Relaxed point defects in Sc5SbTe4 (I4/m)

Each is one defect in a periodic cell, named by the atoms that it adds and removes. Nearby atoms may have rearranged, and its site needn't be the most stable one. Unless it was free, the lattice is the bulk crystal's, which may come from another functional.

One Sc vacancy (Sb5Sc24Te20), relaxed in r2SCAN+rVV10:
49
Lattice="0 9.2727 0 4.6363 -4.6363 14.6445 18.5454 0 29.2889" pbc="T T T"
Te 2.798 0.901 5.845
Sc 1.931 3.723 5.837
Te 3.731 -1.834 8.796
Te 5.534 1.841 8.803
Sc 4.633 4.643 8.776
Sc 3.742 -1.932 11.742
Sb 4.638 4.626 11.709
Sc 7.33 5.566 11.747
Te 6.477 -0.905 11.751
Sc 5.55 1.916 11.752
Sb 9.206 -0.007 14.644
Te 5.543 1.797 14.644
Sc 8.321 2.708 14.644
Sc 4.667 4.62 14.644
Te 7.435 5.568 14.644
Sc 7.33 -3.707 17.542
Te 6.477 -0.905 17.538
Sc 9.256 0.002 17.538
Te 8.37 2.81 17.58
Te 10.183 6.473 17.58
Sc 10.184 -2.7 20.518
Sb 9.273 -0.002 20.489
Sc 11.977 0.922 20.515
Sc 8.353 2.691 20.513
Te 11.106 3.737 20.508
Te 12.071 0.901 23.444
Sc 14.82 1.937 23.416
Sb 13.91 4.635 23.445
Sc 12.989 7.327 23.421
Sc 11.203 3.723 23.452
Te 13.006 -1.827 26.354
Te 14.82 1.837 26.353
Sc 13.892 4.638 26.395
Sc 15.85 8.348 26.364
Te 15.742 -0.905 29.289
Sc 14.832 1.972 29.289
Te 17.661 2.794 29.289
Sc 16.632 5.536 29.289
Sc 15.85 -0.924 32.214
Sb 18.547 -0.01 32.224
Sc 17.651 2.704 32.191
Te 16.697 5.532 32.226
Sc 19.459 6.552 32.182
Te 19.444 -2.796 35.131
Te 17.64 2.802 35.137
Sc 18.542 0.007 35.158
Sc 21.25 0.922 38.063
Te 20.379 3.737 38.07
Te 21.333 0.895 40.997

One Te vacancy (Sb5Sc25Te19), relaxed in r2SCAN+rVV10:
49
Lattice="0 9.2727 0 4.6363 -4.6363 14.6445 18.5454 0 29.2889" pbc="T T T"
Sc 0.906 6.53 1.601
Te 1.817 3.83 2.933
Te 2.79 0.907 5.842
Sc 1.945 3.726 5.877
Sc 3.71 7.343 5.878
Te 5.54 1.835 8.794
Sc 4.618 4.617 8.771
Te 3.74 7.418 8.808
Sc 3.738 -1.989 11.748
Te 6.453 -0.806 11.712
Sb 4.654 4.503 11.716
Sc 7.293 5.608 11.751
Sc 5.543 1.893 13.043
Sc 6.538 -0.829 14.644
Sc 8.265 2.758 14.644
Te 7.425 5.634 14.644
Sc 7.293 -3.665 17.538
Sc 9.318 0.026 17.542
Te 8.265 2.789 17.576
Te 10.168 6.467 17.574
Sc 10.188 -2.699 20.508
Sb 9.283 0.006 20.484
Sc 11.989 0.905 20.515
Te 11.095 3.728 20.482
Te 12.063 0.907 23.447
Sc 14.824 1.937 23.425
Sc 11.217 3.726 23.412
Sb 13.919 4.642 23.45
Sc 12.982 7.343 23.41
Te 12.902 -1.847 26.357
Te 14.804 1.83 26.359
Sc 13.954 4.662 26.391
Sc 15.806 8.316 26.397
Sb 13.949 -4.586 29.289
Te 15.674 -0.884 29.289
Sc 14.838 1.969 29.289
Te 17.647 2.761 29.289
Sc 16.704 5.595 29.289
Sc 18.536 9.207 29.289
Sc 15.806 -0.957 32.181
Sb 18.563 -0.133 32.217
Sc 17.647 2.647 32.185
Te 16.805 5.539 32.217
Te 17.649 2.782 35.126
Te 19.449 6.471 35.139
Sc 18.527 -0.019 35.162
Sc 21.262 0.905 38.062
Te 20.367 3.728 38.096
Te 21.442 0.903 41.006
